Relaxed structures from a DFT study of these cases:
- the reaction [C4H12NSi]* + Mo(PhEt)2 → [C4H12NSi]Mo(PhEt)* + PhEt (Mo(PhEt)2 = bis(ethylbenzene)molybdenum) at a full inhibitor layer of bis(dimethylamino)dimethylsilane (bound by SiMe2(NMe2)2 + H* → SiC4H12N* + C2H7N; 2.1 per nm²), less one molecule per cell, on amorphous SiO2 with 4.1 OH per nm²
- bis(ethylbenzene)molybdenum adsorbed on a full inhibitor layer of bis(dimethylamino)dimethylsilane (bound by SiMe2(NMe2)2 + H* → SiC4H12N* + C2H7N; 2.1 per nm²), less one molecule per cell, on amorphous SiO2 with 4.1 OH per nm²
- the reaction O-H* + Mo(PhEt)2 → O-Mo(PhEt)(PhEt·H)* (Mo(PhEt)2 = bis(ethylbenzene)molybdenum) at a full inhibitor layer of bis(dimethylamino)dimethylsilane (bound by SiMe2(NMe2)2 + H* → SiC4H12N* + C2H7N; 2.1 per nm²), less one molecule per cell, on amorphous SiO2 with 4.1 OH per nm²
- bis(ethylbenzene)molybdenum adsorbed on a full inhibitor layer of bis(dimethylamino)dimethylsilane (bound by SiMe2(NMe2)2 + H* → SiC4H12N* + C2H7N; 2.1 per nm²) on amorphous SiO2 with 4.1 OH per nm²
- the reaction [C4H12NSi]* + Mo(PhEt)2 → [C4H12NSi]Mo(PhEt)* + PhEt (Mo(PhEt)2 = bis(ethylbenzene)molybdenum) at a full inhibitor layer of bis(dimethylamino)dimethylsilane (bound by SiMe2(NMe2)2 + H* → SiC4H12N* + C2H7N; 2.1 per nm²) on amorphous SiO2 with 4.1 OH per nm²
- the reaction O-H* + Mo(PhEt)2 → O-Mo(PhEt)(PhEt·H)* (Mo(PhEt)2 = bis(ethylbenzene)molybdenum) at a full inhibitor layer of bis(dimethylamino)dimethylsilane (bound by SiMe2(NMe2)2 + H* → SiC4H12N* + C2H7N; 2.1 per nm²) on amorphous SiO2 with 4.1 OH per nm²

They can include metastable forms and reference structures, such as a clean host or a free molecule. Learned potentials proposed many of the starting structures, and made any amorphous part.

A slab (C24H54MoN2O60Si31), relaxed in r2SCAN+rVV10 with the first 34 atoms held:
172
Lattice="12.0481 0 0 -0.1842 12.0409 0 0 0 30" pbc="T T F"
H 6.495 8.504 6
H 1.397 2.37 6.221
H 5.891 4.253 6.189
H 11.44 11.547 6.236
O 0.269 11.591 6.618
O 0.771 2.226 6.933
O 8.161 3.645 7.092
H 10.633 4.226 7.212
Si 6.606 3.958 7.436
Si 6.571 8.685 7.449
Si 0.771 0.764 7.654
O 7.192 10.182 7.744
H 2.94 4.14 7.884
Si 9.444 3.98 8.027
O 5.941 2.668 8.148
O 7.549 7.546 8.092
O 5.076 8.57 8.086
O 2.237 0.405 8.21
O 6.488 5.182 8.481
O 9.145 0.083 8.704
O 11.695 0.874 8.784
O 9.067 5.368 8.81
O 3.884 10.753 8.875
O 9.703 2.679 8.951
Si 7.654 6.183 8.968
Si 7.948 10.878 9.001
Si 3.326 0.06 9.346
Si 10.2 1.178 9.301
Si 4.285 9.267 9.312
O 8.806 9.659 9.647
O 2.968 8.441 9.835
O 6.863 11.426 10.101
O 5.329 9.28 10.562
O 2.308 11.819 10.685
Si 3.018 4.294 9.331
O 2.994 5.888 9.48
O 4.471 1.166 9.661
Si 5.366 2.515 9.664
O 4.393 3.753 9.989
O 1.818 3.567 10.143
O 7.328 6.442 10.533
Si 2.842 7.027 10.585
O 6.556 2.627 10.776
O 10.344 1.075 10.898
Si 9.185 9.48 11.225
O 1.401 6.808 11.302
O 11.744 3.264 11.532
O 10.664 10.01 11.522
O 4.128 7.035 11.586
Si 1.314 3.305 11.662
O 9.004 7.968 11.741
Si 7.091 11.499 11.703
O 9.071 3.168 11.813
Si 10.49 2.326 11.911
Si 4.967 8.402 11.918
O 7.968 0.865 12.037
Si 7.608 2.43 11.991
Si 7.663 7.086 11.976
Si 2 0.275 12.142
O 8.145 10.355 12.102
O 1.957 1.912 12.223
O 0.317 11.795 12.366
O 6.403 7.971 12.511
O 1.716 4.577 12.619
O 5.828 11.38 12.701
Si 1.18 6.118 12.761
Si 11.404 10.597 12.837
O 3.99 9.258 12.872
O 7.95 5.993 13.113
O 2.745 11.608 13.267
O 10.762 1.813 13.396
O 11.73 6.096 13.39
O 0.225 9.347 13.387
O 7.096 2.813 13.475
H 9.329 3.896 13.532
O 1.95 7.176 13.746
O 10.331 11.247 13.886
Si 3.374 10.281 13.968
O 9.351 4.228 14.439
Si 1.147 8.466 14.39
H 8.042 10.593 14.438
Si 5.938 11.382 14.357
Si 10.315 0.724 14.515
Si 8.597 5.66 14.562
O 8.748 1.049 14.803
O 6.185 0.846 14.906
Si 7.379 1.935 14.851
O 2.295 9.487 14.896
O 7.179 10.478 14.85
O 4.575 10.742 14.929
H 1.447 2.818 15.037
Si 11.324 6.443 14.956
O 9.735 6.763 14.966
H 5.205 7.715 15.161
H 2.481 4.229 15.285
H 6.887 8.239 15.306
O 0.111 7.775 15.435
H 4.894 4.615 15.659
O 7.508 5.534 15.735
O 11.237 0.814 15.807
C 1.89 3.467 15.797
O 11.677 5.223 15.926
C 6.023 7.891 15.873
H 7.418 3.793 16.066
O 7.269 2.836 16.169
H 11.362 1.697 16.297
H 2.585 2.865 16.388
H 5.614 8.811 16.415
H 9.03 9.369 16.442
C 4.967 5.013 16.675
Si 6.328 6.275 16.713
Si 0.559 4.222 16.837
H 9.754 3.888 16.943
H 4.004 5.441 16.949
H 9.386 11.032 16.916
H 3.086 7.623 17.223
H 5.169 4.16 17.327
H 8.821 7.472 17.334
C 9.163 10.034 17.297
N 11.561 2.915 17.376
H 3.373 10.09 17.391
H 5.394 11.943 17.442
H 3.863 0.239 17.611
H 7.038 10.319 17.555
C 10.183 3.261 17.722
H 9.585 2.35 17.79
H 10.034 9.699 17.866
H 7.92 0.743 17.982
H 9.181 5.87 17.987
H 1.652 6.113 18.008
C 4.822 0.277 18.134
C 3.572 8.046 18.099
H 1.134 1.802 18.155
C 8.613 6.791 18.155
C 3.739 9.458 18.19
C 7.914 10.082 18.18
H 5.052 1.325 18.335
C 1.159 5.185 18.302
N 7.171 6.518 18.251
Mo 5.71 8.36 18.329
C 0.111 2.073 18.423
H 11.582 1.15 18.522
H 10.118 3.78 18.689
H 7.769 9.095 18.667
H 1.863 4.612 18.91
H 0.317 5.461 18.943
C 8.112 0.418 19
H 7.496 4.575 19.047
H 3.877 6.123 19.092
C 4.046 7.192 19.144
H 8.964 7.247 19.087
C 6.956 5.501 19.288
C 4.459 10.019 19.266
C 8.034 11.097 19.281
H 0.122 2.577 19.398
H 5.897 5.276 19.388
C 4.62 11.509 19.424
H 8.096 2.412 19.787
C 8.207 1.359 20.018
H 5.534 11.704 19.99
H 3.798 11.866 20.059
H 7.319 5.878 20.248
C 4.743 7.758 20.247
C 4.98 9.151 20.285
C 8.265 10.702 20.598
H 8.334 9.643 20.826
H 5.141 7.123 21.03
H 5.558 9.579 21.097
C 8.429 0.954 21.329
C 8.374 11.641 21.616
H 8.498 1.688 22.123
H 8.549 11.315 22.634

A slab (C16H44MoN2O60Si31), relaxed in r2SCAN+rVV10 with the first 34 atoms held:
154
Lattice="12.0481 0 0 -0.1842 12.0409 0 0 0 30" pbc="T T F"
H 6.495 8.504 6
H 1.397 2.37 6.221
H 5.891 4.253 6.189
H 11.44 11.547 6.235
O 0.269 11.591 6.618
O 0.771 2.226 6.933
O 8.161 3.645 7.092
H 10.633 4.226 7.212
Si 6.606 3.958 7.436
Si 6.571 8.685 7.449
Si 0.771 0.764 7.654
O 7.192 10.182 7.744
H 2.94 4.14 7.884
Si 9.444 3.98 8.027
O 5.941 2.668 8.148
O 7.549 7.546 8.092
O 5.076 8.57 8.086
O 2.237 0.405 8.21
O 6.488 5.182 8.481
O 9.145 0.083 8.704
O 11.695 0.874 8.784
O 9.067 5.368 8.81
O 3.884 10.753 8.875
O 9.703 2.679 8.951
Si 7.654 6.183 8.968
Si 7.948 10.878 9.001
Si 3.326 0.06 9.346
Si 10.2 1.178 9.301
Si 4.285 9.267 9.312
O 8.806 9.659 9.647
O 2.968 8.441 9.835
O 6.863 11.426 10.101
O 5.329 9.28 10.562
O 2.308 11.819 10.685
Si 3.019 4.294 9.33
O 3.009 5.888 9.474
O 4.473 1.163 9.66
Si 5.366 2.513 9.663
O 4.389 3.746 9.991
O 1.809 3.579 10.138
O 7.328 6.444 10.532
Si 2.847 7.025 10.579
O 6.556 2.622 10.775
O 10.341 1.078 10.898
Si 9.186 9.483 11.223
O 1.398 6.808 11.279
O 11.734 3.262 11.53
O 10.657 10.03 11.522
O 4.128 7.035 11.587
Si 1.304 3.308 11.656
O 9.01 7.969 11.738
Si 7.086 11.492 11.707
O 9.061 3.162 11.837
Si 10.484 2.323 11.92
Si 4.965 8.403 11.919
O 7.973 0.854 12.028
Si 7.599 2.416 11.997
Si 7.667 7.088 11.972
Si 1.997 0.282 12.138
O 8.139 10.345 12.107
O 1.956 1.919 12.213
O 0.312 11.809 12.357
O 6.405 7.97 12.509
O 1.697 4.583 12.613
Si 1.162 6.125 12.737
O 5.838 11.37 12.723
Si 11.404 10.611 12.834
O 3.986 9.262 12.867
O 7.968 5.996 13.105
O 11.702 6.126 13.344
O 2.734 11.611 13.265
O 10.767 1.811 13.405
O 0.224 9.352 13.365
O 7.063 2.775 13.476
H 9.287 3.862 13.575
O 1.933 7.173 13.729
O 10.35 11.253 13.905
Si 3.364 10.282 13.964
H 7.964 10.397 14.316
Si 1.137 8.467 14.372
Si 5.939 11.339 14.385
Si 10.31 0.728 14.529
O 9.294 4.208 14.478
Si 8.581 5.662 14.566
O 8.746 1.052 14.8
O 7.158 10.38 14.844
Si 7.366 1.914 14.861
H 1.373 2.707 14.9
Si 11.334 6.436 14.926
O 2.282 9.484 14.885
O 4.552 10.74 14.935
O 6.204 0.796 14.95
O 9.741 6.726 14.999
H 6.079 8.12 15.053
H 2.553 3.998 15.154
H 4.604 7.185 15.334
O 0.095 7.781 15.413
C 1.881 3.302 15.662
O 7.446 5.602 15.707
O 11.22 0.839 15.834
O 11.763 5.2 15.839
C 5.458 7.665 15.829
H 7.367 3.8 16.038
O 7.235 2.847 16.154
H 11.332 1.718 16.31
H 2.502 2.622 16.252
H 8.271 8.431 16.262
H 4.905 8.552 16.351
Si 0.662 4.197 16.73
Si 6.417 6.401 16.776
H 4.849 4.533 16.933
H 9.853 4.1 17.062
C 8.024 8.529 17.321
N 11.615 3.008 17.411
H 7.402 9.496 17.42
H 2.162 5.96 17.545
H 2.892 9.78 17.528
C 5.502 5.047 17.645
H 7.44 11.792 17.6
C 10.281 3.45 17.823
H 4.565 11.581 17.831
H 9.622 2.584 17.928
N 7.398 7.337 17.885
H 8.934 8.776 17.872
H 6.436 0.979 18.025
C 1.513 5.221 18.024
H 1.157 1.808 18.122
H 6.168 4.288 18.06
Mo 5.696 8.782 18.077
C 3.646 9.677 18.301
C 7.27 0.393 18.411
C 0.171 2.15 18.44
H 4.884 5.46 18.442
C 4.613 10.702 18.458
H 11.597 1.265 18.591
H 0.799 5.766 18.647
H 8.067 1.097 18.656
H 2.14 4.612 18.678
H 9.048 6.264 18.696
H 10.302 3.983 18.784
H 2.998 7.686 18.898
C 8.102 6.721 19.011
C 3.716 8.48 19.06
H 0.272 2.67 19.401
C 5.668 10.544 19.419
H 7.468 5.953 19.455
C 6.7 11.62 19.64
H 8.299 7.478 19.773
C 4.782 8.312 19.996
H 7.594 11.148 20.063
C 5.703 9.377 20.226
H 6.512 0.264 20.413
H 4.858 7.393 20.567
H 6.509 9.256 20.943

A slab (C16H44MoN2O60Si31), relaxed in r2SCAN+rVV10 with the first 34 atoms held:
154
Lattice="12.0481 0 0 -0.1842 12.0409 0 0 0 30" pbc="T T F"
H 6.495 8.504 6
H 1.397 2.37 6.221
H 5.891 4.253 6.189
H 11.44 11.547 6.235
O 0.269 11.591 6.618
O 0.771 2.226 6.933
O 8.161 3.645 7.092
H 10.633 4.226 7.212
Si 6.606 3.958 7.436
Si 6.571 8.685 7.449
Si 0.771 0.764 7.654
O 7.192 10.182 7.744
H 2.94 4.14 7.884
Si 9.444 3.98 8.027
O 5.941 2.668 8.148
O 7.549 7.546 8.092
O 5.076 8.57 8.086
O 2.237 0.405 8.21
O 6.488 5.182 8.481
O 9.145 0.083 8.704
O 11.695 0.874 8.784
O 9.067 5.368 8.81
O 3.884 10.753 8.875
O 9.703 2.679 8.951
Si 7.654 6.183 8.968
Si 7.948 10.878 9.001
Si 3.326 0.06 9.346
Si 10.2 1.178 9.301
Si 4.285 9.267 9.312
O 8.806 9.659 9.647
O 2.968 8.441 9.835
O 6.863 11.426 10.101
O 5.329 9.28 10.562
O 2.308 11.819 10.685
Si 3.021 4.301 9.334
O 3.024 5.895 9.477
O 4.476 1.162 9.662
Si 5.369 2.513 9.667
O 4.389 3.743 9.993
O 1.809 3.609 10.161
O 7.314 6.458 10.523
Si 2.851 7.027 10.587
O 6.559 2.627 10.784
O 10.346 1.082 10.9
Si 9.188 9.471 11.216
O 1.409 6.801 11.293
O 10.668 10.017 11.462
O 11.741 3.255 11.556
O 4.13 7.042 11.598
Si 1.31 3.322 11.679
O 9.006 7.963 11.743
Si 7.094 11.489 11.705
Si 10.492 2.315 11.936
O 9.073 3.154 11.865
Si 4.967 8.411 11.924
O 7.987 0.85 12.009
Si 7.609 2.41 12.002
Si 7.658 7.083 11.97
Si 2.003 0.301 12.132
O 8.149 10.34 12.108
O 1.981 1.935 12.217
O 0.303 11.849 12.314
O 6.406 7.979 12.518
O 1.678 4.589 12.654
O 5.849 11.372 12.727
Si 1.143 6.134 12.755
Si 11.443 10.602 12.751
O 3.98 9.278 12.86
O 7.943 5.955 13.069
O 0.33 9.377 13.227
O 11.67 6.175 13.321
O 2.724 11.623 13.267
O 10.783 1.783 13.422
O 7.073 2.734 13.492
H 9.309 3.881 13.669
O 1.92 7.17 13.758
O 10.376 11.19 13.845
H 5.209 4.824 13.98
Si 3.356 10.293 13.963
H 7.852 10.18 14.196
Si 1.135 8.501 14.331
Si 5.944 11.32 14.387
Si 10.296 0.65 14.468
O 9.242 4.242 14.562
Si 8.517 5.703 14.571
O 8.744 0.969 14.75
O 7.159 10.36 14.84
Si 7.387 1.862 14.862
H 3.733 5.035 14.909
Si 11.267 6.536 14.894
O 9.671 6.797 14.931
H 4.661 7.561 14.906
O 2.272 9.504 14.886
O 4.545 10.742 14.936
O 6.209 0.768 14.988
C 4.78 4.74 14.984
H 1.999 3.522 15.158
H 4.819 3.688 15.269
O -0.005 7.925 15.323
H 6.115 8.289 15.625
O 7.374 5.709 15.682
O 11.189 0.815 15.806
C 5.279 7.613 15.81
H 0.733 2.555 15.903
O 11.745 5.368 15.86
C 1.529 3.271 16.112
H 7.773 3.618 16.142
Si 5.754 5.845 16.126
O 7.317 2.77 16.183
H 2.697 6.287 16.277
H 11.192 0.102 16.448
H 4.62 8.22 16.528
H 2.274 2.771 16.734
Si 0.845 4.791 16.922
C 2.081 6.166 17.172
H 5.65 10.41 17.164
H 1.555 7.104 17.348
H 11.247 2.684 17.641
H 4.019 4.115 17.557
H 7.091 9.596 17.746
N 5.767 5.278 17.795
H 5.485 3.168 17.879
C 4.951 4.095 18.119
H 2.705 5.953 18.075
C 6.176 10.103 18.072
Mo 4.488 7.204 18.203
H 3.437 10.056 18.177
H 7.325 0 18.309
H 7.566 4.269 18.292
H 7.675 6.048 18.267
H 10.116 3.835 18.366
N 0.111 4.415 18.42
C 11.122 3.397 18.456
C 7.04 5.203 18.524
C 5.308 9.141 18.829
C 3.884 9.282 18.793
C 6.531 11.345 18.892
H 4.709 4.108 19.185
H 5.627 11.871 19.206
H 1.985 8.396 19.339
H 11.159 2.845 19.403
H 11.048 5.927 19.424
C -0.043 5.386 19.486
H 0.765 6.118 19.466
C 3.062 8.342 19.458
H 6.849 5.227 19.599
C 5.893 8.111 19.628
H 6.972 8.018 19.671
H 7.085 11.072 19.792
C 5.053 7.197 20.334
C 3.64 7.298 20.25
H -0.012 4.885 20.46
H 3.012 6.579 20.763
H 5.489 6.383 20.901
